Relaxed structures: Pm-3n Mo3Ga(100) on P-1 Ca2V2O7(100)

2 cells of Mo3Ga(100) on 1 of Ca2V2O7(100), with [01-1] along [010]; the film is strained by +3.1% and −3.9% in the plane and +0.3% along its normal. The learned potential PET-MAD placed the film on the substrate, for up to three pairs of terminations. DFT then relaxed up to 6 Å on each side of the interface, with the rest of the substrate held and the rest of the film rigid, and the same atoms of each slab alone.

The interface (16 Ca, 10 Ga, 30 Mo, 56 O and 16 V atoms), relaxed in r2SCAN+rVV10:
128
Lattice="6.9153 0 0 0.4812 6.9786 0 0 0 50.4" pbc="T T F"
O 3.115 6.958 7.568
O 1.125 4.556 8.149
O 3.896 2.444 8.258
O 6.563 6.928 8.379
Ca 3.404 4.818 8.64
V 2.854 1.15 8.699
Ca 6.195 2.265 8.728
V 7.047 5.513 9.102
O 1.402 1.728 9.349
O 5.666 4.49 9.474
O 3.518 0.086 10.041
O 1.081 5.937 10.558
O 3.14 4.281 10.833
O 5.636 1.743 11.019
V 4.377 0.66 11.452
Ca 0.959 1.126 11.663
O 0.653 3.53 11.714
Ca 5.218 4.008 11.82
V 1.84 4.676 11.826
O 5.474 6.328 12.308
O 3.27 1.517 12.373
O 1.59 6.157 12.968
O 2.763 4.128 13.394
O 0.611 1.787 14.017
O 5.825 3.978 14.11
V 2.43 5.574 14.519
Ca 2.925 2.143 14.624
Ca 5.954 6.308 14.572
O 3.626 6.713 14.685
V 6.431 2.647 14.984
O 5.12 1.58 15.361
O 1.097 5.858 15.504
O 3.218 4.276 15.857
O 0.329 3.132 16.445
O 2.45 1.55 16.797
O 5.343 5.828 16.941
V 4.032 4.761 17.317
O 6.836 0.695 17.616
Ca 4.508 1.099 17.729
Ca 0.622 5.265 17.678
V 1.116 1.834 17.782
O 4.637 3.43 18.192
O 2.936 5.62 18.285
O 0.784 3.28 18.908
O 1.957 1.25 19.333
O 5.02 1.101 20.049
O 7.202 5.889 19.956
V 1.625 2.696 20.459
Ca 5.148 3.431 20.511
O 2.821 3.836 20.625
Ca 2.6 6.244 20.563
V 6.106 6.748 20.923
O 4.795 5.681 21.3
O 0.292 2.981 21.444
O 2.412 1.399 21.796
O 6.439 0.255 22.384
O 2.125 5.651 22.737
O 4.537 2.951 22.88
V 3.226 1.884 23.257
Ca 6.732 2.388 23.617
O 6.511 4.796 23.556
Ca 4.184 5.201 23.669
V 0.792 5.936 23.722
O 3.831 0.552 24.131
O 2.131 2.743 24.224
O 6.894 0.403 24.847
O 1.633 5.352 25.273
O 6.465 2.993 25.817
O 4.709 5.155 25.999
Ca 4.273 0.49 26.381
V 1.265 6.815 26.385
O 1.961 0.98 26.584
Ca 1.785 3.374 26.611
V 5.358 3.791 26.806
O 4.058 2.695 27.175
O 6.334 0.136 27.34
O 2.033 5.574 27.791
O 6.218 4.154 28.235
O 3.64 0.103 28.802
O 1.668 2.985 28.959
V 2.902 5.939 29.239
Ca 6.36 6.281 29.345
Ca 3.768 2.268 29.474
O 3.869 4.581 29.704
O 6.118 1.623 29.919
V 0.286 3.039 29.939
O 1.63 6.421 30.403
O 6.484 4.503 30.779
Mo 0.616 1.158 31.545
Mo 4.529 4.634 31.643
Ga 2.493 3.02 32.522
Mo 1.964 5.764 32.619
Mo 6.891 3.895 32.748
Ga 6.22 6.565 32.789
Mo 3.22 0.433 32.923
Mo 5.039 2.217 32.869
Mo 0.703 1.36 33.972
Mo 4.364 4.819 34.024
Mo 1.728 3.945 35.129
Mo 4.936 0.459 35.22
Mo 3.335 2.234 35.267
Ga 5.999 3.088 35.262
Mo 7.031 5.696 35.274
Ga 2.729 6.55 35.258
Mo 0.688 1.346 36.483
Mo 4.397 4.847 36.491
Mo 3.21 0.478 37.715
Mo 5.074 2.226 37.716
Ga 2.534 3.096 37.714
Mo 6.908 3.967 37.715
Mo 1.857 5.716 37.716
Ga 6.232 6.585 37.714
Mo 0.684 1.353 38.937
Mo 4.382 4.842 38.937
Ga 5.994 3.099 40.089
Ga 2.777 6.588 40.089
Mo 4.952 0.47 40.18
Mo 3.337 2.235 40.179
Mo 1.735 3.959 40.18
Mo 7.035 5.724 40.179
Mo 0.688 1.352 41.535
Mo 4.386 4.841 41.535
Mo 3.2 0.468 42.392
Mo 5.091 2.238 42.391
Mo 6.898 3.957 42.392
Mo 1.874 5.728 42.391
Ga 2.535 3.097 42.737
Ga 6.233 6.586 42.737

The strained slab of Pm-3n Mo3Ga(100) alone (10 Ga and 30 Mo atoms), relaxed in r2SCAN+rVV10:
40
Lattice="6.9153 0 0 0.4812 6.9786 0 0 0 25.6" pbc="T T F"
Mo 0.474 1.659 7.271
Mo 4.685 4.599 7.27
Ga 2.578 3.131 8.139
Ga 6.276 6.62 8.142
Mo 5.1 2.249 8.436
Mo 6.972 4.014 8.437
Mo 3.238 0.498 8.468
Mo 1.918 5.765 8.467
Mo 0.74 1.371 9.558
Mo 4.416 4.892 9.558
Mo 5.014 0.528 10.807
Mo 3.364 2.25 10.812
Ga 6.035 3.131 10.845
Mo 1.79 4.013 10.807
Mo 7.056 5.734 10.812
Ga 2.818 6.62 10.88
Mo 0.722 1.392 12.093
Mo 4.433 4.871 12.093
Mo 3.253 0.513 13.303
Mo 5.118 2.262 13.304
Ga 2.577 3.131 13.302
Mo 6.952 4.002 13.303
Mo 1.901 5.751 13.304
Ga 6.275 6.621 13.302
Mo 0.728 1.388 14.525
Mo 4.426 4.877 14.525
Ga 6.037 3.134 15.677
Ga 2.82 6.623 15.677
Mo 4.995 0.505 15.768
Mo 3.381 2.27 15.767
Mo 1.778 3.995 15.768
Mo 7.079 5.76 15.767
Mo 0.732 1.387 17.123
Mo 4.43 4.877 17.123
Mo 3.243 0.503 17.98
Mo 5.135 2.274 17.979
Mo 6.942 3.993 17.98
Mo 1.918 5.763 17.979
Ga 2.579 3.132 18.325
Ga 6.277 6.621 18.325

The interface (16 Ca, 10 Ga, 30 Mo, 56 O and 16 V atoms), relaxed in r2SCAN+rVV10:
128
Lattice="6.9153 0 0 0.4812 6.9786 0 0 0 50.4" pbc="T T F"
O 3.115 6.958 7.485
O 1.125 4.556 8.066
O 3.896 2.444 8.175
O 6.563 6.928 8.295
V 2.854 1.15 8.615
Ca 6.195 2.265 8.645
Ca 3.404 4.818 8.557
V 7.047 5.513 9.018
O 1.402 1.728 9.266
O 5.666 4.49 9.39
O 3.518 0.086 9.957
O 1.081 5.937 10.475
O 3.14 4.281 10.749
O 5.636 1.743 10.935
V 4.377 0.66 11.369
Ca 0.959 1.126 11.579
O 0.653 3.53 11.63
Ca 5.218 4.008 11.737
V 1.84 4.676 11.742
O 5.474 6.328 12.225
O 3.27 1.517 12.289
O 1.59 6.157 12.885
O 2.763 4.128 13.31
O 0.611 1.787 13.933
O 5.825 3.978 14.026
V 2.43 5.574 14.436
Ca 2.925 2.143 14.54
Ca 5.954 6.308 14.489
O 3.626 6.713 14.602
V 6.431 2.647 14.901
O 5.12 1.58 15.277
O 1.097 5.858 15.421
O 3.218 4.276 15.773
O 0.329 3.132 16.361
O 2.45 1.55 16.714
O 5.343 5.828 16.857
V 4.032 4.761 17.234
O 6.836 0.695 17.533
Ca 4.508 1.099 17.646
Ca 0.622 5.265 17.594
V 1.116 1.834 17.699
O 4.637 3.43 18.108
O 2.936 5.62 18.201
O 0.784 3.28 18.824
O 1.957 1.25 19.25
O 7.202 5.889 19.873
O 5.02 1.101 19.966
V 1.625 2.696 20.375
Ca 5.148 3.431 20.428
O 2.821 3.836 20.541
Ca 2.6 6.244 20.48
V 6.106 6.748 20.84
O 4.795 5.681 21.217
O 0.292 2.981 21.36
O 2.412 1.399 21.713
O 6.439 0.255 22.301
O 2.125 5.651 22.653
O 4.537 2.951 22.797
V 3.226 1.884 23.173
Ca 6.732 2.388 23.533
O 6.511 4.796 23.472
Ca 4.184 5.201 23.585
V 0.792 5.936 23.638
O 3.831 0.552 24.048
O 2.131 2.743 24.14
O 6.894 0.403 24.763
O 1.633 5.352 25.189
O 6.279 2.976 25.743
O 4.621 5.22 25.857
Ca 4.338 0.593 26.302
V 1.3 6.797 26.307
O 2.009 0.955 26.513
Ca 1.679 3.363 26.497
V 5.201 3.869 26.692
O 3.89 2.833 27.114
O 6.357 0.149 27.203
O 1.918 5.585 27.911
O 6.133 4.378 28.067
O 4.317 6.86 28.608
O 1.297 2.763 28.773
O 5.622 1.792 29.212
V 3.057 5.92 29.217
Ca 6.705 6.412 29.287
V 6.673 3.066 29.389
Ca 3.319 2.079 29.507
O 3.721 4.385 29.775
O 1.593 0.113 30.24
O 6.255 4.487 30.547
Mo 4.44 4.678 31.724
Ga 5.121 0.469 32.013
Mo 0.827 1.288 32.047
Ga 1.924 3.919 32.038
Mo 6.293 3.09 32.124
Mo 3.012 6.511 32.137
Mo 3.573 2.23 33.068
Mo 7.227 5.691 33.123
Mo 6.082 1.329 34.443
Ga 5.361 3.96 34.432
Mo 2.864 4.829 34.439
Mo 4.718 6.55 34.446
Ga 1.708 0.477 34.46
Mo 0.993 3.068 34.456
Mo 3.553 2.197 35.605
Mo 7.254 5.682 35.606
Ga 5.164 0.453 36.898
Mo 0.902 1.325 36.894
Mo 6.213 3.07 36.895
Ga 1.947 3.943 36.898
Mo 4.6 4.815 36.894
Mo 2.996 6.559 36.895
Mo 3.558 2.199 38.116
Mo 7.256 5.688 38.116
Ga 1.707 0.455 39.337
Ga 5.406 3.944 39.337
Mo 6.074 1.317 39.371
Mo 1.036 3.081 39.376
Mo 2.857 4.806 39.371
Mo 4.734 6.57 39.376
Mo 3.557 2.2 40.629
Mo 7.255 5.69 40.629
Mo 0.914 1.336 41.76
Mo 6.212 3.074 41.756
Mo 4.612 4.825 41.76
Mo 2.995 6.564 41.756
Ga 5.17 0.46 41.892
Ga 1.953 3.95 41.892
Mo 3.54 2.183 42.932
Mo 7.238 5.672 42.932

The strained slab of Pm-3n Mo3Ga(100) alone (10 Ga and 30 Mo atoms), relaxed in r2SCAN+rVV10:
40
Lattice="6.9153 0 0 0.4812 6.9786 0 0 0 25.6" pbc="T T F"
Ga 5.119 0.378 7.284
Ga 1.902 3.867 7.284
Mo 0.932 1.326 7.547
Mo 4.63 4.815 7.547
Mo 6.089 2.917 7.564
Mo 2.872 6.406 7.564
Mo 3.508 2.121 8.455
Mo 7.206 5.61 8.455
Mo 6.029 1.239 9.839
Mo 0.989 3.007 9.841
Mo 2.812 4.729 9.839
Mo 4.687 6.497 9.841
Ga 1.659 0.381 9.902
Ga 5.357 3.87 9.902
Mo 3.509 2.123 11.01
Mo 7.207 5.612 11.01
Ga 5.117 0.379 12.304
Mo 0.855 1.251 12.301
Mo 6.166 2.995 12.302
Ga 1.9 3.868 12.304
Mo 4.553 4.74 12.301
Mo 2.949 6.485 12.302
Mo 3.511 2.124 13.522
Mo 7.209 5.614 13.522
Ga 1.661 0.381 14.744
Ga 5.359 3.87 14.744
Mo 6.028 1.242 14.777
Mo 0.989 3.006 14.782
Mo 2.811 4.732 14.777
Mo 4.687 6.496 14.782
Mo 3.51 2.126 16.036
Mo 7.208 5.615 16.036
Mo 0.867 1.261 17.166
Mo 6.165 3 17.163
Mo 4.566 4.751 17.166
Mo 2.948 6.489 17.163
Ga 5.123 0.386 17.298
Ga 1.906 3.875 17.298
Mo 3.493 2.108 18.338
Mo 7.191 5.598 18.338
